Relaxed structures: Pm-3m CsCl(110) on P42/mmc PtS(101)

3 cells of CsCl(110) on 3 of PtS(101), with [1-11] along [10-1]; the film is strained by +4.0% and −0.7% in the plane and −1.1% along its normal. The learned potential PET-MAD placed the film on the substrate, for up to three pairs of terminations. DFT then relaxed up to 6 Å on each side of the interface, with the rest of the substrate held and the rest of the film rigid, and the same atoms of each slab alone.

The interface (21 Cl, 21 Cs, 48 Pt and 48 S atoms), relaxed in r2SCAN+rVV10:
138
Lattice="0 7.0396 0 -10.4293 0 0 0 0 56" pbc="T T F"
S -6.953 3.448 6.661
S -3.477 3.448 6.661
S -0.001 3.448 6.661
Pt -8.692 2.14 7.452
Pt -5.215 2.14 7.452
Pt -1.739 2.14 7.452
Pt -10.427 5.553 7.469
Pt -6.95 5.553 7.469
Pt -3.474 5.553 7.469
S -6.952 0.762 8.117
S -3.476 0.762 8.117
S 0.001 0.762 8.117
S -10.428 5.122 9.672
S -6.951 5.122 9.672
S -3.475 5.122 9.672
Pt -6.953 0.27 10.39
Pt -3.476 0.27 10.39
Pt 0 0.27 10.39
Pt -8.689 3.781 10.386
Pt -5.213 3.781 10.386
Pt -1.736 3.781 10.386
S -10.428 2.452 11.148
S -6.951 2.452 11.148
S -3.475 2.452 11.148
S -6.953 6.826 12.653
S -3.476 6.826 12.653
S 0 6.826 12.653
Pt -6.953 1.975 13.409
Pt -3.476 1.975 13.409
Pt 0 1.975 13.409
Pt -8.691 5.495 13.409
Pt -5.215 5.495 13.409
Pt -1.738 5.495 13.409
S -6.953 4.164 14.165
S -3.476 4.164 14.165
S 0 4.164 14.165
S -6.953 1.503 15.676
S -3.476 1.503 15.676
S 0 1.503 15.676
Pt -8.691 0.172 16.432
Pt -5.215 0.172 16.432
Pt -1.738 0.172 16.432
Pt -6.953 3.692 16.432
Pt -3.476 3.692 16.432
Pt 0 3.692 16.432
S -6.953 5.881 17.188
S -3.476 5.881 17.188
S 0 5.881 17.188
S -6.953 3.22 18.699
S -3.476 3.22 18.699
S 0 3.22 18.699
Pt -8.691 1.889 19.455
Pt -5.215 1.889 19.455
Pt -1.738 1.889 19.455
Pt -6.953 5.409 19.455
Pt -3.476 5.409 19.455
Pt 0 5.409 19.455
S -6.953 0.558 20.211
S -3.476 0.558 20.211
S 0 0.558 20.211
S -6.953 4.937 21.722
S -3.476 4.937 21.722
S 0 4.937 21.722
Pt -6.953 0.086 22.478
Pt -3.476 0.086 22.478
Pt 0 0.086 22.478
Pt -8.691 3.606 22.478
Pt -5.215 3.606 22.478
Pt -1.738 3.606 22.478
S -6.953 2.275 23.234
S -3.476 2.275 23.234
S 0 2.275 23.234
S -6.953 6.674 24.754
S -3.463 6.657 24.761
S -0.011 6.657 24.762
Pt -10.422 1.812 25.507
Pt -6.951 1.818 25.503
Pt -3.482 1.813 25.506
Pt -1.737 5.325 25.585
Pt -8.688 5.356 25.584
Pt -5.217 5.353 25.575
S -6.953 3.994 26.221
S -10.396 3.979 26.307
S -3.509 3.979 26.31
S -3.434 1.284 27.742
S -0.031 1.283 27.745
S -6.952 1.298 27.761
Pt -1.736 6.919 28.348
Pt -6.944 3.537 28.411
Pt -8.695 6.933 28.359
Pt -5.2 6.933 28.356
Pt -3.233 3.505 28.496
Pt -0.24 3.496 28.489
S -6.95 5.642 29.137
S -0.008 5.648 29.222
S -3.46 5.657 29.223
Cl -1.774 2.957 30.527
Cs -5.496 1.55 31.633
Cs -8.638 4.286 32.028
Cs -1.79 6.567 32.079
Cl -8.84 0.773 32.231
Cl -5.258 5.13 32.329
Cl -3.513 0.719 34.855
Cl -0.16 5.229 34.881
Cs -7.007 6.526 34.931
Cs -0.012 1.762 35.028
Cl -7.066 2.973 35.023
Cs -3.639 4.151 35.019
Cl -8.781 0.625 37.819
Cs -5.305 1.798 37.819
Cl -1.828 2.971 37.819
Cs -8.781 4.144 37.819
Cl -5.305 5.318 37.819
Cs -1.828 6.491 37.819
Cl -3.566 0.625 40.682
Cs -0.09 1.798 40.682
Cl -7.043 2.971 40.682
Cs -3.566 4.144 40.682
Cl -0.09 5.318 40.682
Cs -7.043 6.491 40.682
Cl -8.781 0.625 43.545
Cs -5.305 1.798 43.545
Cl -1.828 2.971 43.545
Cs -8.781 4.144 43.545
Cl -5.305 5.318 43.545
Cs -1.828 6.491 43.545
Cl -3.568 0.628 46.446
Cs -0.079 1.805 46.427
Cl -7.044 2.974 46.446
Cs -3.555 4.151 46.427
Cl -0.091 5.321 46.446
Cs -7.032 6.498 46.427
Cl -8.782 0.621 49.265
Cs -5.301 1.798 49.285
Cl -1.829 2.967 49.265
Cs -8.778 4.144 49.285
Cl -5.305 5.314 49.265
Cs -1.825 6.491 49.285

The strained slab of Pm-3m CsCl(110) alone (21 Cl and 21 Cs atoms), relaxed in r2SCAN+rVV10:
42
Lattice="0 7.0396 0 -10.4293 0 0 0 0 30.24" pbc="T T F"
Cl -8.785 0.616 6.537
Cs -5.295 1.78 6.511
Cl -1.83 2.957 6.531
Cs -8.768 4.142 6.509
Cl -5.303 5.295 6.525
Cs -1.815 6.477 6.511
Cl -3.567 0.605 9.357
Cs -0.081 1.791 9.367
Cl -7.035 2.96 9.358
Cs -3.577 4.124 9.367
Cl -0.084 5.307 9.359
Cs -7.037 6.479 9.37
Cl -8.781 0.613 12.265
Cs -5.305 1.786 12.265
Cl -1.828 2.959 12.265
Cs -8.781 4.133 12.265
Cl -5.305 5.306 12.265
Cs -1.828 6.479 12.265
Cl -3.567 0.613 15.128
Cs -0.09 1.786 15.128
Cl -7.043 2.959 15.128
Cs -3.567 4.133 15.128
Cl -0.09 5.306 15.128
Cs -7.043 6.479 15.128
Cl -8.781 0.613 17.99
Cs -5.305 1.786 17.99
Cl -1.828 2.959 17.99
Cs -8.781 4.133 17.99
Cl -5.305 5.306 17.99
Cs -1.828 6.479 17.99
Cl -3.568 0.616 20.892
Cs -0.079 1.793 20.872
Cl -7.044 2.963 20.892
Cs -3.555 4.14 20.872
Cl -0.091 5.309 20.892
Cs -7.032 6.486 20.872
Cl -8.782 0.609 23.711
Cs -5.301 1.786 23.731
Cl -1.829 2.956 23.711
Cs -8.778 4.133 23.731
Cl -5.305 5.302 23.711
Cs -1.825 6.479 23.731
